Relaxed structures: Fm-3m Ag(111) on P21/m PbTi3O7(001)

7 cells of Ag(111) on 2 of PbTi3O7(001), with [12-3] along [1-10]; the film is strained by −0.3% and −0.4% in the plane and +0.5% along its normal. The learned potential PET-MAD placed the film on the substrate, for up to three pairs of terminations. DFT then relaxed up to 6 Å on each side of the interface, with the rest of the substrate held and the rest of the film rigid, and the same atoms of each slab alone.

The interface (Ag35O56Pb8Ti24), relaxed in r2SCAN+rVV10:
123
Lattice="3.8079 6.5848 0 -3.8079 6.5848 0 0 0 44.8" pbc="T T F"
O -0.954 7.757 6.517
O 2.854 7.757 6.517
Pb 0.947 2.668 6.77
Pb 0.947 9.253 6.77
O -0.954 4.562 7.677
Ti -0.957 6.394 7.723
Ti 2.851 6.394 7.723
O -0.954 11.147 7.677
O -2.86 6.572 8.014
O 0.948 6.572 8.014
O 0.948 2.515 9.082
O 0.948 9.1 9.082
O -0.955 7.141 9.54
O 2.852 7.141 9.54
Ti -2.859 7.363 9.807
Ti 0.949 7.363 9.807
Pb -0.955 3.824 9.928
Pb -0.955 10.409 9.928
O -2.86 5.472 10.53
O 0.949 5.472 10.53
O -2.859 7.718 11.701
O 0.949 7.718 11.701
Ti -2.856 5.727 12.322
Ti 0.952 5.727 12.322
O 0.952 3.81 12.611
O 0.952 10.395 12.611
O -0.952 5.806 12.726
O 2.856 5.806 12.726
Ti 0.952 2.176 13.291
Ti 0.952 8.76 13.291
O -0.952 1.917 13.752
O -0.952 8.502 13.752
O -2.856 6.678 14.201
O 0.952 6.678 14.201
Ti -0.952 6.419 14.662
Ti 2.856 6.419 14.662
O 0.952 2.789 15.227
O 0.952 9.374 15.227
O -0.952 4.785 15.342
O -0.952 11.37 15.342
Ti -0.952 2.868 15.631
Ti -0.952 9.453 15.631
O -0.952 7.479 16.255
O 2.856 7.479 16.255
O -0.952 3.151 17.429
O -0.952 9.736 17.429
Pb 0.952 4.875 17.679
Pb 0.952 11.46 17.679
Ti -0.952 7.86 18.21
Ti 2.856 7.86 18.21
O -2.856 8.067 18.497
O 0.952 8.067 18.497
O -0.952 6.071 18.699
O 2.856 6.071 18.699
O 0.952 4.048 19.867
O 0.952 10.633 19.867
O -0.952 2.053 20.068
O -0.952 8.638 20.068
Ti 0.952 2.26 20.356
Ti 0.952 8.844 20.356
Pb -0.952 5.244 20.887
Pb 2.856 5.244 20.887
O -2.856 6.969 21.137
O 0.952 6.968 21.137
O 0.96 2.618 22.309
O 0.949 9.207 22.308
Ti -2.849 7.244 22.945
Ti 0.95 7.242 22.945
O -2.874 5.318 23.172
O 0.977 5.319 23.169
O -0.948 7.276 23.382
O 2.859 7.295 23.381
Ti 0.964 3.705 23.861
Ti 0.947 10.287 23.859
O -0.95 3.55 24.295
O -0.947 10.087 24.331
O -2.852 8.158 24.82
O 0.956 8.168 24.813
Ti 2.858 7.849 25.336
Ti -0.946 7.863 25.358
O 0.961 4.32 25.766
O 0.951 10.923 25.783
Ti -0.951 4.34 26.11
Ti -0.95 10.929 26.147
O -0.933 6.274 26.165
O 2.844 6.277 26.179
O -0.952 2.532 26.686
O -0.936 9.091 26.754
Ag -0.312 5.646 28.815
Ag 2.423 6.557 28.779
Ag 0.252 8.47 28.827
Ag 0.791 11.309 28.839
Ag -0.835 2.837 28.921
Ag 1.874 3.803 28.889
Ag -2.477 7.524 28.875
Ag 0.801 6.918 31.149
Ag -0.297 1.248 31.178
Ag 0.248 4.082 31.21
Ag -1.911 5.964 31.198
Ag -1.385 8.785 31.191
Ag 1.325 9.726 31.196
Ag -0.833 11.617 31.203
Ag 0.802 2.52 33.538
Ag -1.374 4.401 33.538
Ag 1.346 5.342 33.538
Ag -3.55 6.283 33.538
Ag -0.83 7.223 33.538
Ag 1.89 8.164 33.538
Ag -0.286 10.045 33.538
Ag -0.829 2.829 35.897
Ag 1.891 3.77 35.897
Ag -0.285 5.651 35.897
Ag 2.435 6.592 35.897
Ag -2.461 7.533 35.897
Ag 0.259 8.473 35.897
Ag 0.803 11.296 35.897
Ag -0.286 1.265 38.267
Ag 0.258 4.087 38.267
Ag -1.918 5.968 38.267
Ag 0.802 6.909 38.267
Ag -1.374 8.79 38.267
Ag 1.346 9.731 38.267
Ag -0.83 11.612 38.267

The strained slab of Fm-3m Ag(111) alone (Ag35), relaxed in r2SCAN+rVV10:
35
Lattice="3.8079 6.5848 0 -3.8079 6.5848 0 0 0 23.04" pbc="T T F"
Ag -0.833 2.83 6.793
Ag 1.89 3.767 6.795
Ag -0.288 5.651 6.792
Ag 2.429 6.591 6.793
Ag -2.467 7.531 6.792
Ag 0.253 8.475 6.793
Ag 0.799 11.296 6.791
Ag -0.288 1.261 9.165
Ag 0.258 4.084 9.164
Ag -1.92 5.964 9.165
Ag 0.798 6.905 9.163
Ag -1.377 8.788 9.167
Ag 1.346 9.726 9.165
Ag -0.831 11.61 9.165
Ag 0.801 2.514 11.52
Ag -1.375 4.396 11.52
Ag 1.345 5.336 11.52
Ag -3.551 6.277 11.52
Ag -0.831 7.218 11.52
Ag 1.889 8.158 11.52
Ag -0.287 10.04 11.52
Ag -0.83 2.824 13.879
Ag 1.89 3.764 13.879
Ag -0.286 5.646 13.879
Ag 2.434 6.587 13.879
Ag -2.462 7.527 13.879
Ag 0.258 8.468 13.879
Ag 0.802 11.29 13.879
Ag -0.287 1.259 16.249
Ag 0.257 4.081 16.249
Ag -1.919 5.962 16.249
Ag 0.801 6.903 16.249
Ag -1.375 8.785 16.249
Ag 1.345 9.725 16.249
Ag -0.831 11.607 16.249

The interface (Ag35O56Pb8Ti24), relaxed in r2SCAN+rVV10:
123
Lattice="3.8079 6.5848 0 -3.8079 6.5848 0 0 0 46.08" pbc="T T F"
O -2.853 7.474 7.069
O 0.955 7.474 7.069
O 0.955 3.872 7.548
O 0.955 10.457 7.548
Ti -2.852 5.826 7.796
Ti 0.956 5.826 7.796
O -0.95 5.766 8.089
O 2.858 5.766 8.089
Ti 0.956 2.302 8.346
Ti 0.956 8.887 8.346
O -0.95 1.983 8.928
O -0.95 8.568 8.928
O -2.853 6.561 9.555
O 0.954 6.561 9.555
Ti -0.949 6.417 9.965
Ti 2.859 6.417 9.965
O 0.954 2.863 10.346
O 0.954 9.448 10.346
O -0.948 4.82 10.678
O -0.948 11.405 10.678
Ti -0.954 2.895 10.812
Ti -0.954 9.48 10.812
O -0.953 7.525 11.475
O 2.855 7.525 11.475
O -0.952 3.151 12.635
O -0.952 9.736 12.635
Pb 0.952 4.875 12.886
Pb 0.952 11.46 12.886
Ti -0.952 7.86 13.417
Ti 2.856 7.86 13.417
O -2.856 8.067 13.704
O 0.952 8.067 13.704
O -0.952 6.071 13.905
O 2.856 6.071 13.905
O 0.952 4.048 15.074
O 0.952 10.633 15.074
O -0.952 2.053 15.275
O -0.952 8.638 15.275
Ti 0.952 2.26 15.562
Ti 0.952 8.844 15.562
Pb -0.952 5.244 16.093
Pb 2.856 5.244 16.093
O -2.856 6.969 16.344
O 0.952 6.968 16.344
O 0.952 2.64 17.518
O 0.952 9.225 17.518
Ti -2.856 7.252 18.142
Ti 0.952 7.252 18.142
O -2.856 5.335 18.43
O 0.952 5.335 18.43
O -0.952 7.33 18.546
O 2.856 7.33 18.546
Ti 0.952 3.701 19.11
Ti 0.952 10.285 19.11
O -0.952 3.442 19.572
O -0.952 10.027 19.572
O -2.856 8.203 20.02
O 0.952 8.203 20.02
Ti -0.952 7.944 20.482
Ti 2.856 7.944 20.482
O 0.952 4.314 21.046
O 0.952 10.899 21.046
O -0.952 6.31 21.162
O 2.856 6.31 21.162
Ti -0.952 4.393 21.45
Ti -0.952 10.977 21.45
O -0.962 2.417 22.061
O -0.942 9.001 22.065
O -0.893 4.653 23.246
O -1.009 11.238 23.25
Pb 0.954 6.392 23.546
Pb -2.854 6.257 23.769
Ti -0.918 2.766 23.993
Ti -0.985 9.355 23.993
O 0.954 2.9 24.336
O 0.951 9.61 24.268
O -0.905 7.577 24.533
O 2.812 7.577 24.528
O -0.935 3.553 25.793
O -0.967 10.13 25.812
O -2.841 5.537 26.022
O 0.944 5.718 26.088
Ti 0.953 10.257 26.067
Ti 0.947 3.833 26.163
Pb -0.867 7.136 26.861
Pb 2.769 7.127 26.882
O 0.979 8.76 27.163
O 0.92 2.992 27.691
Ag 1.24 9.023 29.529
Ag -0.396 4.325 29.551
Ag -1.44 9.97 29.575
Ag 0.702 11.842 29.573
Ag 0.177 1.476 29.665
Ag 1.795 6.182 29.658
Ag -0.918 7.085 29.746
Ag 0.725 3.064 31.948
Ag -1.99 3.992 31.915
Ag -0.368 8.718 31.948
Ag 0.185 5.855 32.001
Ag -2.567 6.821 32
Ag 2.333 7.782 31.954
Ag -0.906 11.512 31.96
Ag -0.901 2.739 34.309
Ag 1.275 4.62 34.309
Ag -1.445 5.561 34.309
Ag 3.451 6.501 34.309
Ag 0.731 7.442 34.309
Ag -1.989 8.383 34.309
Ag 0.187 10.264 34.309
Ag 0.188 1.488 36.668
Ag -0.356 4.311 36.668
Ag 1.82 6.192 36.668
Ag -0.9 7.133 36.668
Ag 1.276 9.014 36.668
Ag -1.444 9.955 36.668
Ag 0.732 11.836 36.668
Ag 0.731 3.053 39.037
Ag -1.989 3.994 39.037
Ag 0.187 5.875 39.037
Ag -2.533 6.816 39.037
Ag 2.363 7.757 39.037
Ag -0.357 8.697 39.037
Ag -0.901 11.519 39.037
